Relaxed surfaces of ZrSiPt (F-43m)

Miller indices refer to the conventional cell with roughly a = 6.1 Å. A slab's termination, or an adsorbate's site, needn't be the most stable one. Unless it was free, the lattice is the bulk crystal's, which may come from another functional.

A (111) slab (4 Pt, 4 Si and 4 Zr atoms), relaxed in r2SCAN with the first 6 atoms held:
12
Lattice="4.3179 0 0 -2.159 3.7394 0 0 0 27.3395" pbc="T T F"
Si 2.159 1.246 11.026
Pt 0 0 11.907
Zr 0 2.493 12.788
Si 0 0 14.551
Pt 0 2.493 15.433
Zr 2.159 1.246 16.314
Si 0 2.493 7.862
Pt 2.159 1.246 8.406
Zr 0 0 9.238
Si 0 2.493 18.103
Pt 2.159 1.246 18.969
Zr 0 0 19.778

A (100) slab (10 Pt, 10 Si and 10 Zr atoms), relaxed in r2SCAN:
30
Lattice="6.1065 0 0 0 6.1065 0 0 0 30.2662" pbc="T T F"
Pt 1.527 4.58 7.985
Zr 5.882 0.225 9.004
Zr 3.278 2.828 9.004
Si 0.017 3.071 9.085
Si 3.036 6.089 9.085
Pt 1.527 1.527 10.575
Pt 4.58 4.58 10.575
Zr 3.056 0.004 12.093
Si 6.099 0.007 12.058
Si 3.06 3.046 12.058
Zr 6.103 3.05 12.093
Pt 4.58 1.527 13.612
Pt 1.527 4.58 13.6
Zr 0.006 0 15.133
Si 3.056 0 15.133
Zr 3.047 3.053 15.133
Si 6.104 3.053 15.133
Pt 1.527 1.527 16.666
Pt 4.58 4.58 16.654
Si 3.06 3.06 18.208
Zr 6.103 3.057 18.173
Zr 3.056 6.103 18.173
Si 6.099 6.1 18.208
Pt 4.58 1.527 19.691
Pt 1.527 4.58 19.691
Si 3.036 0.017 21.181
Si 0.017 3.036 21.181
Zr 3.278 3.278 21.263
Zr 5.882 5.882 21.263
Pt 1.527 1.527 22.281

A (110) slab (7 Pt, 7 Si and 7 Zr atoms), relaxed in r2SCAN:
21
Lattice="4.3179 0 0 0 6.1065 0 0 0 27.9538" pbc="T T F"
Zr 0 6.001 7.431
Si 0 2.839 7.647
Pt 2.159 1.456 7.675
Si 2.159 0.018 9.636
Zr 2.159 3.122 9.677
Pt 0 4.659 9.653
Zr 0 0.055 11.812
Pt 2.159 1.569 11.824
Si 0 3.101 11.83
Si 2.159 0.048 13.977
Zr 2.159 3.105 13.977
Pt 0 4.636 13.977
Zr 0 0.055 16.142
Pt 2.159 1.569 16.13
Si 0 3.101 16.124
Si 2.159 0.018 18.318
Zr 2.159 3.122 18.277
Pt 0 4.659 18.3
Pt 2.159 1.456 20.279
Si 0 2.839 20.307
Zr 0 6.001 20.522

A (331) slab (10 Pt, 10 Si and 10 Zr atoms), relaxed in r2SCAN with the first 12 atoms held:
30
Lattice="4.3179 0 0 2.159 9.4107 0 0 0 28.3087" pbc="T T F"
Si 4.318 3.962 11.703
Pt 2.159 2.476 12.053
Zr 4.318 0.991 12.403
Si 2.159 7.429 13.104
Pt 4.318 5.944 13.454
Zr 2.159 4.458 13.804
Si 2.159 1.486 14.505
Pt 0 0 14.855
Zr 4.318 7.925 15.205
Si 4.318 4.953 15.906
Pt 2.159 3.467 16.256
Zr 4.318 1.981 16.606
Si 4.32 2.561 7.892
Pt 2.162 1.345 8.076
Zr 2.161 9.153 8.188
Si 2.161 6.315 9.045
Pt 4.322 4.953 9.264
Zr 2.16 3.476 9.569
Si 2.16 0.428 10.322
Pt 2.159 8.416 10.676
Zr 4.319 6.928 11.002
Si 2.16 8.463 17.352
Pt 4.318 6.999 17.655
Zr 2.159 5.5 17.935
Si 2.159 2.399 18.737
Pt 4.318 0.958 19.094
Zr 4.317 8.834 19.511
Si 4.317 5.73 19.992
Pt 2.156 4.364 20.251
Zr 4.315 2.962 20.779
